Relaxed structures from a DFT study of a vacancy of Mo in free-standing monolayer 2H-MoS2

They can include metastable forms and reference structures, such as a clean host or a free molecule. Learned potentials proposed many of the starting structures, and made any amorphous part.

A slab (Mo35S72), relaxed in HSE06:
107
Lattice="18.902 0 0 -9.451 16.3696 0 0 0 19" pbc="T T F"
S 6.292 1.822 7.947
S 0.035 1.916 7.944
S 14.177 4.538 7.95
S -3.154 7.287 7.948
S 0 7.297 7.947
S 4.716 9.996 7.946
S 7.884 10.009 7.948
S -3.132 12.72 7.947
S 3.131 12.722 7.948
S -7.812 15.38 7.947
S 7.776 15.443 7.947
S -1.563 15.456 7.947
S 3.114 1.787 7.965
S 9.453 1.822 7.954
S 12.61 1.817 7.958
S 15.795 1.803 7.968
S 4.72 4.541 7.954
S 7.875 4.548 7.951
S 11.027 4.546 7.953
S -1.573 4.576 7.955
S 1.585 4.603 7.953
S 3.152 7.283 7.952
S 6.303 7.273 7.952
S 9.453 7.276 7.952
S 12.598 7.275 7.955
S -4.72 9.998 7.955
S -1.573 10.006 7.951
S 1.571 10.005 7.95
S 11.024 10.012 7.958
S -6.258 12.694 7.956
S 0.001 12.729 7.951
S 6.274 12.72 7.956
S 9.442 12.778 7.968
S -4.702 15.443 7.954
S 4.672 15.442 7.957
S 1.568 15.458 7.955
Mo 6.32 0 9.491
Mo 9.451 0 9.501
Mo 12.582 0 9.51
Mo 4.708 2.718 9.498
Mo 7.872 2.729 9.497
Mo 11.03 2.729 9.502
Mo 14.194 2.718 9.502
Mo -1.533 2.77 9.528
Mo 1.532 2.771 9.47
Mo -3.16 5.473 9.493
Mo 0 5.493 9.5
Mo 3.16 5.473 9.506
Mo 6.299 5.453 9.499
Mo 9.451 5.456 9.5
Mo 12.602 5.453 9.5
Mo -4.726 8.185 9.502
Mo -1.575 8.193 9.5
Mo 1.575 8.193 9.501
Mo 4.725 8.185 9.499
Mo 7.878 8.187 9.498
Mo 11.023 8.187 9.502
Mo -6.291 10.896 9.51
Mo -3.143 10.909 9.503
Mo 0 10.913 9.501
Mo 3.143 10.909 9.499
Mo 6.291 10.896 9.492
Mo 9.451 10.933 9.501
Mo -4.694 13.623 9.5
Mo -1.568 13.637 9.499
Mo 1.568 13.637 9.503
Mo 4.693 13.623 9.502
Mo -7.819 13.657 9.473
Mo 7.818 13.657 9.529
Mo -6.286 16.311 9.527
Mo 6.286 16.311 9.474
S 3.106 1.803 11.031
S 6.292 1.817 11.042
S 9.449 1.822 11.047
S 15.788 1.788 11.034
S 4.725 4.537 11.049
S 7.875 4.546 11.046
S 11.026 4.548 11.048
S 14.182 4.541 11.045
S -1.586 4.603 11.046
S 1.573 4.576 11.044
S -3.153 7.283 11.048
S 6.304 7.274 11.045
S 9.449 7.275 11.048
S 12.599 7.272 11.048
S 4.72 9.997 11.047
S 7.878 10.011 11.043
S -6.274 12.72 11.046
S 6.258 12.694 11.046
S 9.459 12.777 11.034
S -4.672 15.442 11.045
S 4.702 15.443 11.047
S -1.569 15.459 11.047
S 12.61 1.823 11.053
S -0.036 1.916 11.054
S 0 7.296 11.054
S 3.154 7.287 11.052
S -4.717 9.995 11.055
S -1.572 10.004 11.052
S 1.573 10.006 11.051
S 11.018 10.009 11.053
S -3.132 12.722 11.055
S -0.002 12.729 11.052
S 3.132 12.72 11.055
S -7.774 15.443 11.056
S 7.811 15.381 11.056
S 1.563 15.457 11.055

A slab (Mo35S72), relaxed in HSE06:
107
Lattice="18.902 0 0 -9.451 16.3696 0 0 0 19" pbc="T T F"
S 7.765 15.396 7.816
S 6.279 12.658 7.94
S 4.652 15.477 7.94
S 15.756 1.844 8.011
S -0.002 1.974 8.036
S 4.72 9.978 8.042
S 3.127 12.718 8.011
S 9.476 12.723 8.012
S -7.741 15.381 8.037
S 1.551 15.468 8.042
S 3.082 1.779 8.114
S 6.28 1.819 8.085
S 9.437 1.827 8.078
S 12.585 1.837 8.054
S 4.715 4.529 8.085
S 7.868 4.543 8.089
S -1.592 4.621 8.061
S 1.577 4.609 8.075
S 11.016 4.551 8.087
S 14.164 4.551 8.078
S -3.161 7.291 8.08
S -0.005 7.306 8.067
S 3.153 7.285 8.07
S 6.3 7.259 8.078
S 9.449 7.266 8.087
S 12.594 7.272 8.093
S -4.716 9.987 8.08
S -1.575 10.004 8.071
S 1.569 10.002 8.052
S 7.884 9.98 8.054
S 11.024 9.992 8.079
S -6.244 12.681 8.061
S -3.125 12.713 8.067
S -0.003 12.728 8.052
S -4.67 15.431 8.075
S -1.564 15.458 8.07
Mo 4.738 13.648 9.51
Mo 7.782 13.63 9.456
Mo 6.245 16.294 9.455
Mo 9.456 -0.001 9.615
Mo 4.693 2.71 9.633
Mo 7.863 2.724 9.633
Mo 11.021 2.725 9.623
Mo 14.178 2.708 9.598
Mo -1.575 2.782 9.565
Mo 1.507 2.804 9.631
Mo 6.29 5.447 9.633
Mo 12.595 5.45 9.636
Mo -3.164 5.477 9.625
Mo -0.005 5.503 9.62
Mo 3.156 5.48 9.625
Mo 9.443 5.452 9.638
Mo -1.576 8.198 9.626
Mo 1.577 8.202 9.616
Mo 4.726 8.189 9.615
Mo 7.87 8.182 9.623
Mo 11.016 8.184 9.636
Mo 14.175 8.184 9.637
Mo -6.288 10.891 9.625
Mo -3.139 10.906 9.626
Mo 0.008 10.918 9.609
Mo 3.155 10.916 9.583
Mo 6.295 10.908 9.574
Mo 9.434 10.925 9.599
Mo -7.828 13.614 9.566
Mo -4.686 13.614 9.62
Mo -1.559 13.635 9.616
Mo 1.58 13.644 9.583
S 8.626 15.893 9.569
Mo -6.268 16.273 9.631
Mo -3.126 16.363 9.625
Mo 3.145 16.367 9.574
S 15.812 1.726 11.077
S 12.613 1.797 11.149
S 4.728 10.024 11.142
S 7.863 10.024 11.149
S 3.187 12.753 11.102
S 6.306 12.787 11.078
S 9.401 12.83 11.077
S 4.777 15.436 11.077
S 1.596 15.453 11.142
S 3.078 1.777 11.151
S 6.28 1.811 11.178
S 9.449 1.812 11.172
S -0.008 1.945 11.154
S 4.708 4.533 11.178
S 7.865 4.541 11.184
S 11.022 4.537 11.182
S 14.181 4.517 11.166
S -1.587 4.566 11.153
S 1.571 4.613 11.173
S -3.15 7.283 11.181
S 0.002 7.305 11.175
S 3.154 7.298 11.17
S 6.293 7.277 11.172
S 9.439 7.278 11.182
S 12.594 7.272 11.184
S -4.718 10 11.181
S -1.559 10.013 11.171
S 1.592 10.025 11.153
S 11.002 10.023 11.166
S -6.288 12.712 11.153
S -3.123 12.719 11.176
S 0.027 12.736 11.153
S -7.769 15.389 11.155
S -4.669 15.424 11.173
S -1.552 15.452 11.17

A slab (Mo35S72, net moment 2 μB), relaxed in HSE06:
107
Lattice="18.902 0 0 -9.451 16.3696 0 0 0 19" pbc="T T F"
S 7.713 15.365 7.927
S 0.057 1.779 8.017
S 3.183 1.838 7.968
S 6.325 1.83 7.968
S 9.467 1.824 7.968
S 12.621 1.816 7.966
S 15.808 1.772 7.981
S -1.55 4.54 7.971
S 14.196 4.531 7.968
S 1.593 4.561 7.966
S 4.747 4.563 7.968
S 7.896 4.558 7.967
S 11.044 4.551 7.967
S -3.149 7.268 7.971
S -0.001 7.273 7.967
S 3.151 7.276 7.965
S 6.314 7.286 7.967
S 9.464 7.288 7.967
S 12.607 7.279 7.969
S -4.732 10.01 7.971
S -1.586 9.998 7.968
S 1.557 9.992 7.965
S 4.706 9.987 7.963
S 7.884 10.021 7.966
S 11.022 10.029 7.968
S -3.153 12.732 7.968
S -0.019 12.723 7.966
S 3.107 12.707 7.957
S 6.234 12.686 7.961
S -6.295 12.757 7.972
S 9.44 12.804 7.982
S 4.653 15.425 7.962
S -7.886 15.53 8.023
S -4.705 15.468 7.966
S -1.573 15.461 7.966
S 1.552 15.451 7.963
Mo 3.195 0.031 9.523
Mo 6.319 0.009 9.517
Mo 9.447 0 9.515
Mo -1.492 2.716 9.513
Mo 4.755 2.746 9.518
Mo 7.898 2.739 9.515
Mo 11.046 2.731 9.514
Mo 14.21 2.708 9.513
Mo 1.623 2.751 9.522
Mo -3.139 5.443 9.517
Mo 0.012 5.46 9.518
Mo 3.168 5.468 9.517
Mo 6.321 5.47 9.515
Mo 9.469 5.467 9.514
Mo 12.618 5.454 9.515
Mo -4.724 8.186 9.517
Mo -1.577 8.18 9.517
Mo 1.571 8.179 9.516
Mo 4.724 8.181 9.514
Mo 7.888 8.2 9.514
Mo 11.033 8.201 9.515
Mo -6.307 10.93 9.517
Mo -3.155 10.914 9.518
Mo -0.014 10.905 9.516
Mo 3.127 10.898 9.514
Mo 6.278 10.888 9.512
Mo 9.45 10.951 9.513
Mo -1.582 13.641 9.517
Mo 1.551 13.629 9.514
Mo 4.667 13.607 9.51
Mo 7.778 13.644 9.507
Mo -7.843 13.717 9.515
Mo -4.718 13.651 9.519
Mo 6.255 16.284 9.505
Mo 3.118 16.362 9.513
S 0.06 1.79 11.03
S 15.808 1.768 11.04
S 9.435 12.805 11.04
S -7.872 15.527 11.029
S 3.188 1.841 11.073
S 6.328 1.83 11.065
S 9.469 1.825 11.061
S 12.622 1.816 11.06
S -1.552 4.537 11.062
S 14.195 4.528 11.061
S 1.594 4.566 11.072
S 4.749 4.565 11.065
S 7.897 4.559 11.063
S 11.043 4.551 11.061
S -3.149 7.267 11.063
S -0.001 7.274 11.067
S 3.153 7.278 11.067
S 6.315 7.287 11.061
S 9.463 7.288 11.061
S 12.606 7.278 11.062
S -4.732 10.009 11.063
S -1.585 9.998 11.066
S 1.56 9.993 11.066
S 4.708 9.989 11.064
S 7.883 10.022 11.06
S 11.018 10.029 11.062
S -3.151 12.732 11.068
S -0.016 12.723 11.066
S 3.11 12.709 11.068
S 6.238 12.69 11.058
S -6.297 12.757 11.064
S 4.66 15.426 11.058
S 7.733 15.375 11.069
S -4.699 15.467 11.072
S -1.571 15.461 11.067
S 1.554 15.452 11.065

A slab (Mo35S72, net moment 4 μB), relaxed in HSE06:
107
Lattice="18.902 0 0 -9.451 16.3696 0 0 0 19" pbc="T T F"
S -1.565 4.584 7.946
S 1.582 4.586 7.942
S 0 7.297 7.948
S 3.152 7.287 7.949
S -1.58 10.011 7.95
S 1.569 10.008 7.95
S 4.717 9.997 7.949
S -6.298 12.735 7.948
S -0.008 12.734 7.95
S 3.133 12.722 7.949
S 6.271 12.707 7.942
S 4.702 15.433 7.945
S -4.728 15.458 7.949
S 0.015 1.84 8.013
S 3.149 1.82 7.956
S 6.304 1.821 7.953
S 9.458 1.819 7.951
S 12.618 1.816 7.952
S 15.801 1.791 7.968
S 7.882 4.546 7.951
S 11.035 4.543 7.952
S 14.188 4.536 7.952
S 4.73 4.553 7.952
S -3.152 7.283 7.952
S 6.304 7.274 7.952
S 9.455 7.271 7.952
S 12.605 7.27 7.952
S -4.728 10.006 7.951
S 7.874 9.997 7.952
S 11.027 9.999 7.953
S -3.153 12.734 7.952
S 9.449 12.732 7.956
S 7.866 15.435 8.01
S -7.929 15.49 8.021
S -1.578 15.462 7.951
S 1.569 15.459 7.951
Mo 3.164 0.005 9.501
Mo 6.301 0.001 9.5
Mo 9.449 0.001 9.499
Mo 4.729 2.734 9.5
Mo 7.883 2.728 9.499
Mo 11.038 2.724 9.499
Mo 14.2 2.716 9.499
Mo -1.528 2.782 9.5
Mo 1.596 2.782 9.501
Mo 12.611 5.449 9.499
Mo -3.149 5.464 9.5
Mo 0.005 5.487 9.5
Mo 3.159 5.476 9.5
Mo 6.306 5.457 9.499
Mo 9.458 5.453 9.499
Mo -4.726 8.187 9.499
Mo -1.576 8.196 9.499
Mo 1.575 8.195 9.5
Mo 4.725 8.186 9.5
Mo 7.879 8.18 9.5
Mo 11.03 8.179 9.5
Mo -6.301 10.913 9.5
Mo -3.154 10.916 9.499
Mo -0.006 10.917 9.499
Mo 3.142 10.909 9.5
Mo 6.289 10.897 9.5
Mo 9.449 10.907 9.5
Mo -4.728 13.643 9.5
Mo -1.579 13.644 9.499
Mo 1.566 13.638 9.499
Mo 4.704 13.623 9.5
Mo 7.84 13.595 9.5
Mo 11.03 13.626 9.501
Mo 6.279 16.304 9.5
Mo 3.146 16.366 9.499
S 0.015 1.843 10.991
S 3.149 1.821 11.046
S 6.305 1.821 11.046
S 9.458 1.819 11.047
S 12.618 1.816 11.046
S 15.8 1.792 11.031
S 7.882 4.546 11.047
S 11.034 4.542 11.046
S 14.187 4.536 11.047
S 4.731 4.554 11.047
S -3.152 7.283 11.047
S 6.304 7.274 11.047
S 9.455 7.27 11.047
S 12.605 7.27 11.047
S -4.728 10.005 11.048
S -1.58 10.011 11.049
S 1.568 10.008 11.049
S 7.873 9.996 11.048
S 11.027 9.999 11.047
S -3.153 12.734 11.048
S -0.008 12.734 11.049
S 9.449 12.731 11.045
S 7.866 15.437 10.988
S -7.928 15.491 10.982
S -1.577 15.462 11.048
S 1.569 15.459 11.047
S -1.565 4.584 11.054
S 1.582 4.588 11.057
S 0 7.297 11.051
S 3.152 7.287 11.05
S 4.717 9.997 11.05
S -6.298 12.735 11.053
S 3.133 12.722 11.051
S 6.27 12.708 11.058
S 4.701 15.434 11.054
S -4.727 15.457 11.051

A slab (Mo35S72), relaxed in HSE06:
107
Lattice="18.902 0 0 -9.451 16.3696 0 0 0 19" pbc="T T F"
S 7.705 15.359 7.92
S 0.045 1.807 8.01
S 3.176 1.832 7.963
S 6.323 1.83 7.963
S 9.466 1.825 7.962
S 12.622 1.818 7.96
S 15.81 1.769 7.977
S 14.195 4.532 7.96
S -1.555 4.558 7.957
S 1.593 4.569 7.959
S 4.747 4.56 7.963
S 7.895 4.558 7.962
S 11.042 4.551 7.961
S -3.149 7.273 7.961
S 0 7.28 7.958
S 3.153 7.278 7.96
S 6.314 7.285 7.963
S 9.463 7.287 7.962
S 12.606 7.278 7.962
S -4.728 10.007 7.963
S -1.583 10 7.96
S 1.559 9.994 7.959
S 4.707 9.987 7.958
S 7.886 10.021 7.963
S 11.022 10.027 7.963
S -6.283 12.744 7.962
S -3.148 12.731 7.961
S -0.017 12.724 7.959
S 3.107 12.707 7.951
S 6.235 12.685 7.959
S 9.438 12.806 7.982
S 4.653 15.425 7.957
S -7.873 15.507 8.025
S -4.7 15.463 7.962
S -1.573 15.461 7.96
S 1.551 15.452 7.957
Mo 3.197 0.018 9.517
Mo 6.32 0.009 9.512
Mo 9.447 0.001 9.509
Mo -1.494 2.742 9.506
Mo 4.75 2.742 9.512
Mo 7.896 2.739 9.51
Mo 11.045 2.731 9.507
Mo 14.21 2.711 9.505
Mo 1.614 2.76 9.512
Mo -3.142 5.451 9.507
Mo 0.01 5.469 9.509
Mo 3.168 5.469 9.511
Mo 6.32 5.468 9.511
Mo 9.468 5.466 9.509
Mo 12.618 5.454 9.507
Mo -4.723 8.186 9.509
Mo -1.576 8.184 9.509
Mo 1.573 8.182 9.51
Mo 4.725 8.181 9.51
Mo 7.888 8.199 9.51
Mo 11.033 8.199 9.509
Mo -6.302 10.924 9.511
Mo -3.152 10.913 9.511
Mo -0.012 10.906 9.509
Mo 3.128 10.898 9.509
Mo 6.278 10.887 9.508
Mo 9.453 10.949 9.51
Mo -4.712 13.644 9.514
Mo -1.579 13.641 9.511
Mo 1.551 13.629 9.508
Mo 4.665 13.606 9.506
Mo 7.774 13.641 9.506
Mo -7.824 13.702 9.512
Mo 6.251 16.281 9.502
Mo 3.117 16.363 9.506
S 0.042 1.812 11.013
S 15.81 1.767 11.031
S 9.435 12.806 11.036
S -7.864 15.503 11.015
S 3.177 1.837 11.065
S 6.324 1.83 11.06
S 9.468 1.825 11.056
S 12.623 1.817 11.052
S 14.195 4.53 11.054
S -1.556 4.555 11.058
S 1.591 4.571 11.063
S 4.747 4.562 11.06
S 7.896 4.558 11.058
S 11.043 4.55 11.055
S -3.149 7.271 11.055
S 0 7.28 11.06
S 3.153 7.279 11.061
S 6.314 7.286 11.057
S 9.463 7.286 11.057
S 12.606 7.277 11.055
S -4.728 10.005 11.057
S -1.582 9.999 11.059
S 1.56 9.995 11.06
S 4.708 9.988 11.06
S 7.885 10.021 11.056
S 11.021 10.026 11.057
S -6.284 12.744 11.064
S -3.146 12.729 11.063
S -0.015 12.724 11.06
S 3.109 12.708 11.063
S 6.235 12.688 11.054
S 4.656 15.426 11.051
S 7.712 15.365 11.08
S -4.695 15.463 11.067
S -1.57 15.462 11.061
S 1.554 15.453 11.058

A slab (Mo35S72, charge -1, net moment 1 μB), relaxed in r2SCAN+rVV10:
107
Lattice="19.0338 0 0 -9.5169 16.4837 0 0 0 19" pbc="T T F"
S 6.36 1.833 7.95
S 9.536 1.829 7.945
S 12.722 1.821 7.946
S 3.182 1.87 7.936
S -1.575 4.622 7.949
S 4.774 4.596 7.943
S 7.947 4.575 7.945
S 11.124 4.567 7.946
S 14.301 4.557 7.946
S 1.61 4.651 7.941
S -3.17 7.337 7.943
S 6.35 7.324 7.945
S 9.529 7.315 7.945
S 12.701 7.312 7.945
S -0.002 7.359 7.938
S 3.174 7.352 7.938
S -4.757 10.071 7.941
S -1.596 10.086 7.941
S 1.571 10.082 7.941
S 4.737 10.059 7.939
S 7.924 10.052 7.944
S -6.348 12.818 7.922
S -0.016 12.823 7.941
S 3.143 12.806 7.939
S 6.292 12.763 7.942
S 9.488 12.796 7.939
S 4.727 15.536 7.95
S 7.836 15.461 7.949
S -4.759 15.574 7.923
S -1.583 15.568 7.94
S 1.578 15.56 7.943
S 15.937 1.788 7.968
S 0.044 1.963 7.951
S 11.109 10.061 7.951
S -3.19 12.831 7.952
S -8.291 15.775 8.478
Mo 3.27 0.066 9.499
Mo 7.95 2.745 9.499
Mo 11.128 2.737 9.5
Mo 14.319 2.723 9.501
Mo -1.51 2.792 9.502
Mo 1.615 2.832 9.5
Mo 4.773 2.767 9.499
Mo -3.169 5.512 9.501
Mo 0.012 5.545 9.5
Mo 3.193 5.539 9.5
Mo 6.36 5.496 9.5
Mo 9.535 5.485 9.5
Mo 12.711 5.478 9.501
Mo -4.754 8.243 9.5
Mo 4.755 8.244 9.5
Mo 7.937 8.229 9.5
Mo 11.115 8.227 9.5
Mo -1.588 8.26 9.5
Mo 1.583 8.261 9.5
Mo 6.316 10.948 9.501
Mo -6.332 10.986 9.5
Mo -3.181 10.992 9.5
Mo -0.014 10.997 9.5
Mo 3.153 10.982 9.501
Mo 9.506 10.967 9.501
Mo 11.1 13.619 9.5
Mo -1.593 13.743 9.5
Mo 1.569 13.729 9.501
Mo 4.72 13.7 9.502
Mo 7.867 13.67 9.501
Mo -4.787 13.753 9.5
Mo 6.342 16.397 9.502
Mo -3.163 16.475 9.499
Mo 0.001 16.48 9.5
Mo 3.159 16.472 9.501
S -8.293 15.777 10.518
S 6.36 1.832 11.049
S 15.936 1.788 11.036
S 11.11 10.06 11.05
S -3.19 12.831 11.047
S 9.535 1.829 11.055
S 12.721 1.821 11.055
S 3.182 1.869 11.063
S 0.044 1.964 11.052
S -1.575 4.623 11.053
S 4.774 4.596 11.056
S 7.947 4.575 11.055
S 11.123 4.567 11.055
S 14.3 4.557 11.056
S 1.61 4.651 11.059
S -3.17 7.337 11.058
S 6.35 7.323 11.055
S 9.529 7.314 11.055
S 12.701 7.312 11.055
S -0.002 7.358 11.062
S 3.173 7.351 11.062
S -4.757 10.071 11.06
S -1.596 10.086 11.059
S 1.57 10.082 11.059
S 4.736 10.059 11.063
S 7.924 10.052 11.057
S -6.347 12.818 11.078
S -0.017 12.823 11.059
S 3.142 12.805 11.063
S 6.292 12.763 11.061
S 9.489 12.796 11.063
S 4.725 15.537 11.053
S 7.834 15.461 11.055
S -4.759 15.574 11.075
S -1.583 15.569 11.059
S 1.577 15.56 11.058

A slab (Mo35S72, charge -1, net moment 1 μB), relaxed in r2SCAN+rVV10:
107
Lattice="19.0338 0 0 -9.5169 16.4837 0 0 0 19" pbc="T T F"
S 3.177 1.906 7.918
S -6.318 12.763 7.874
S -3.16 12.813 7.948
S 9.455 12.778 7.918
S -7.939 15.572 7.879
S -4.695 15.573 7.874
S 6.366 1.85 7.97
S 9.539 1.835 7.999
S 12.723 1.826 8.017
S 0.015 1.953 8.01
S -1.584 4.622 8.016
S 4.772 4.6 7.99
S 7.944 4.582 8
S 11.12 4.569 8.01
S 14.296 4.552 8.017
S 1.598 4.661 7.984
S -3.171 7.331 7.997
S 6.347 7.324 8.004
S 9.52 7.312 8
S 12.696 7.304 7.998
S -0.002 7.357 7.993
S 3.173 7.351 7.994
S -4.748 10.049 7.963
S 11.097 10.045 7.97
S -1.586 10.076 7.981
S 1.576 10.079 7.993
S 4.737 10.059 7.994
S 7.918 10.05 7.99
S -0.002 12.819 7.981
S 3.144 12.806 7.994
S 6.279 12.769 7.984
S 4.721 15.544 8.016
S 7.833 15.493 8.011
S -1.56 15.57 7.964
S 1.582 15.564 7.998
S 15.941 1.785 8.06
Mo 3.239 0.031 9.378
Mo 11.109 13.663 9.379
Mo 4.761 2.749 9.52
Mo 7.941 2.746 9.544
Mo 1.6 2.822 9.512
Mo 3.186 5.532 9.549
Mo -4.758 8.246 9.546
Mo 11.109 8.232 9.544
Mo -6.336 10.981 9.496
Mo -3.181 10.993 9.52
Mo -0.013 10.996 9.544
Mo 6.319 10.957 9.549
Mo 9.516 10.985 9.52
Mo -4.776 13.746 9.459
Mo -1.594 13.741 9.52
Mo 7.873 13.686 9.512
Mo -3.161 16.479 9.496
Mo -0.003 16.48 9.546
Mo 11.122 2.74 9.565
Mo 14.315 2.724 9.58
Mo -1.51 2.806 9.589
Mo -3.175 5.517 9.565
Mo 0.007 5.546 9.558
Mo 6.353 5.493 9.555
Mo 9.528 5.487 9.561
Mo 12.705 5.481 9.565
Mo 4.754 8.244 9.558
Mo 7.936 8.234 9.555
Mo -1.59 8.261 9.551
Mo 1.582 8.26 9.555
Mo 3.154 10.983 9.555
Mo 1.567 13.729 9.552
Mo 4.717 13.704 9.558
Mo 6.332 16.387 9.589
Mo 3.151 16.474 9.565
S -8.591 15.949 9.769
S 3.138 1.786 11.035
S -6.381 12.865 11.006
S 9.539 12.872 11.036
S -4.815 15.576 11.006
S 6.338 1.814 11.073
S 9.519 1.825 11.107
S 12.71 1.821 11.125
S 15.935 1.788 11.117
S 0.033 1.98 11.126
S -1.579 4.646 11.123
S 1.608 4.624 11.099
S 4.76 4.566 11.096
S 7.936 4.569 11.11
S 11.115 4.572 11.119
S 14.294 4.566 11.125
S 3.171 7.343 11.116
S 6.349 7.323 11.112
S 9.527 7.325 11.11
S 12.695 7.327 11.107
S -3.177 7.352 11.113
S -0.003 7.362 11.117
S -4.768 10.094 11.082
S -1.606 10.097 11.098
S 1.567 10.084 11.111
S 4.743 10.065 11.116
S 7.942 10.078 11.097
S 11.115 10.087 11.073
S -3.213 12.844 11.05
S -0.031 12.826 11.098
S 3.139 12.804 11.118
S 6.316 12.778 11.099
S 4.704 15.527 11.123
S 7.818 15.464 11.126
S -1.609 15.565 11.082
S 1.561 15.558 11.113

A slab (Mo35S72, charge -1, net moment 1 μB), relaxed in r2SCAN+rVV10:
107
Lattice="19.0338 0 0 -9.5169 16.4837 0 0 0 19" pbc="T T F"
S 0.002 7.339 7.949
S -1.584 10.073 7.95
S 1.58 10.07 7.95
S 4.746 10.062 7.949
S -3.158 12.814 7.948
S -0.005 12.815 7.95
S 3.146 12.805 7.945
S 7.807 15.496 7.924
S 1.571 15.562 7.949
S 3.153 1.821 7.964
S 6.344 1.834 7.956
S 9.521 1.834 7.955
S 12.705 1.832 7.955
S 15.913 1.795 7.973
S 0 1.884 7.967
S -1.583 4.611 7.958
S 1.593 4.601 7.963
S 4.76 4.577 7.956
S 7.935 4.581 7.954
S 11.11 4.579 7.954
S 14.287 4.568 7.954
S -3.171 7.334 7.952
S 3.173 7.331 7.951
S 6.35 7.328 7.955
S 9.521 7.33 7.954
S 12.691 7.326 7.955
S -4.75 10.069 7.951
S 7.939 10.086 7.953
S 11.1 10.088 7.952
S -6.312 12.804 7.954
S 6.3 12.788 7.954
S 9.511 12.882 7.968
S -7.875 15.535 7.954
S 4.71 15.546 7.955
S -4.734 15.562 7.96
S -1.581 15.565 7.95
Mo 6.364 0 9.51
Mo 4.753 2.744 9.512
Mo 7.934 2.75 9.51
Mo 11.113 2.747 9.509
Mo 14.303 2.736 9.509
Mo -1.513 2.777 9.514
Mo 1.572 2.763 9.516
Mo -3.176 5.509 9.51
Mo 0.003 5.523 9.512
Mo 3.183 5.511 9.511
Mo 6.349 5.495 9.51
Mo 9.523 5.497 9.509
Mo 12.697 5.491 9.509
Mo -4.754 8.244 9.509
Mo -1.583 8.249 9.509
Mo 1.585 8.247 9.509
Mo 4.756 8.24 9.509
Mo 7.936 8.249 9.508
Mo 11.104 8.25 9.508
Mo -6.333 10.978 9.508
Mo -3.164 10.987 9.509
Mo -0.002 10.987 9.508
Mo 3.16 10.981 9.508
Mo 6.329 10.968 9.507
Mo 9.521 11.018 9.506
Mo -4.732 13.723 9.509
Mo -1.582 13.732 9.509
Mo 1.574 13.729 9.508
Mo 4.717 13.712 9.506
Mo -7.867 13.784 9.505
Mo 7.861 13.752 9.502
Mo 6.323 16.416 9.506
Mo -6.338 16.464 9.513
Mo -0.002 16.482 9.509
Mo 3.147 16.48 9.508
S 15.911 1.793 11.046
S 9.51 12.884 11.04
S 3.156 1.821 11.064
S 6.346 1.833 11.066
S 9.522 1.834 11.063
S 12.705 1.831 11.062
S -0.001 1.902 11.075
S -1.585 4.614 11.065
S 1.594 4.606 11.063
S 4.761 4.578 11.066
S 7.936 4.581 11.065
S 11.11 4.579 11.063
S 14.286 4.568 11.064
S -3.171 7.335 11.066
S 0.001 7.342 11.071
S 3.173 7.333 11.068
S 6.351 7.329 11.063
S 9.521 7.332 11.063
S 12.69 7.327 11.062
S -4.751 10.07 11.066
S -1.584 10.074 11.067
S 1.58 10.072 11.067
S 4.748 10.064 11.066
S 7.94 10.087 11.06
S 11.099 10.089 11.062
S -6.315 12.805 11.062
S -3.158 12.814 11.07
S -0.004 12.816 11.067
S 3.148 12.806 11.07
S 6.304 12.791 11.057
S -7.876 15.536 11.062
S 4.711 15.546 11.058
S 7.817 15.502 11.076
S -4.732 15.56 11.061
S -1.58 15.564 11.068
S 1.572 15.562 11.067

A slab (Mo35S72, charge -1, net moment 3 μB), relaxed in r2SCAN+rVV10:
107
Lattice="19.0338 0 0 -9.5169 16.4837 0 0 0 19" pbc="T T F"
S 6.349 1.833 7.946
S 9.53 1.829 7.946
S 12.721 1.821 7.946
S -1.571 4.614 7.948
S 1.602 4.634 7.939
S 4.766 4.584 7.945
S 7.942 4.575 7.945
S 11.12 4.569 7.946
S 14.3 4.556 7.946
S -3.172 7.335 7.944
S 3.173 7.344 7.941
S 6.349 7.324 7.946
S 9.526 7.319 7.945
S 12.698 7.316 7.946
S -0.001 7.353 7.939
S -4.763 10.077 7.944
S -1.595 10.083 7.942
S 1.573 10.08 7.941
S 4.743 10.063 7.94
S 7.93 10.065 7.944
S 11.103 10.07 7.946
S -6.349 12.83 7.942
S -3.18 12.825 7.944
S -0.014 12.822 7.942
S 3.146 12.807 7.939
S 6.302 12.778 7.939
S 9.506 12.828 7.949
S 4.73 15.536 7.946
S 7.87 15.488 7.948
S -4.766 15.568 7.941
S -1.592 15.57 7.944
S 1.576 15.562 7.943
S 3.164 1.839 7.95
S 15.944 1.784 7.967
S 0.042 1.913 7.955
S -8.001 15.613 8.024
Mo 3.18 0.005 9.5
Mo 6.343 0.001 9.5
Mo 7.942 2.745 9.5
Mo 11.125 2.738 9.5
Mo 14.321 2.72 9.499
Mo -1.497 2.78 9.5
Mo 1.597 2.813 9.501
Mo 4.763 2.753 9.5
Mo -3.167 5.506 9.5
Mo 0.01 5.536 9.5
Mo 3.187 5.525 9.5
Mo 6.354 5.493 9.5
Mo 9.531 5.487 9.5
Mo 12.708 5.48 9.5
Mo -4.758 8.245 9.5
Mo 4.756 8.243 9.5
Mo 7.937 8.236 9.5
Mo 11.111 8.235 9.5
Mo -1.588 8.257 9.5
Mo 1.583 8.257 9.5
Mo -6.347 10.992 9.5
Mo -3.179 10.994 9.5
Mo -0.012 10.995 9.5
Mo 3.156 10.983 9.5
Mo 6.324 10.96 9.5
Mo 9.514 10.985 9.499
Mo -4.764 13.74 9.5
Mo -1.595 13.739 9.5
Mo 1.571 13.729 9.5
Mo 4.724 13.705 9.499
Mo 7.876 13.696 9.498
Mo 11.101 13.733 9.499
Mo 6.357 16.388 9.498
Mo -0.003 16.481 9.5
Mo 3.162 16.473 9.5
S 15.943 1.783 11.031
S 0.043 1.916 11.048
S 9.506 12.828 11.049
S 7.874 15.491 11.045
S -8.002 15.613 10.975
S 3.165 1.838 11.051
S 6.349 1.833 11.054
S 9.531 1.829 11.054
S 12.721 1.821 11.053
S -1.572 4.614 11.052
S 1.602 4.635 11.061
S 4.766 4.584 11.056
S 7.942 4.575 11.055
S 11.12 4.569 11.054
S 14.3 4.555 11.053
S -3.172 7.335 11.056
S 3.174 7.344 11.06
S 6.35 7.324 11.054
S 9.526 7.319 11.054
S 12.698 7.316 11.054
S -0.001 7.353 11.061
S -4.764 10.077 11.056
S -1.595 10.083 11.058
S 1.573 10.08 11.059
S 4.743 10.063 11.059
S 7.93 10.066 11.055
S 11.103 10.071 11.053
S -6.35 12.83 11.057
S -3.18 12.825 11.056
S -0.014 12.822 11.058
S 3.146 12.807 11.061
S 6.303 12.779 11.06
S 4.731 15.537 11.052
S -4.766 15.567 11.059
S -1.592 15.57 11.056
S 1.577 15.562 11.056
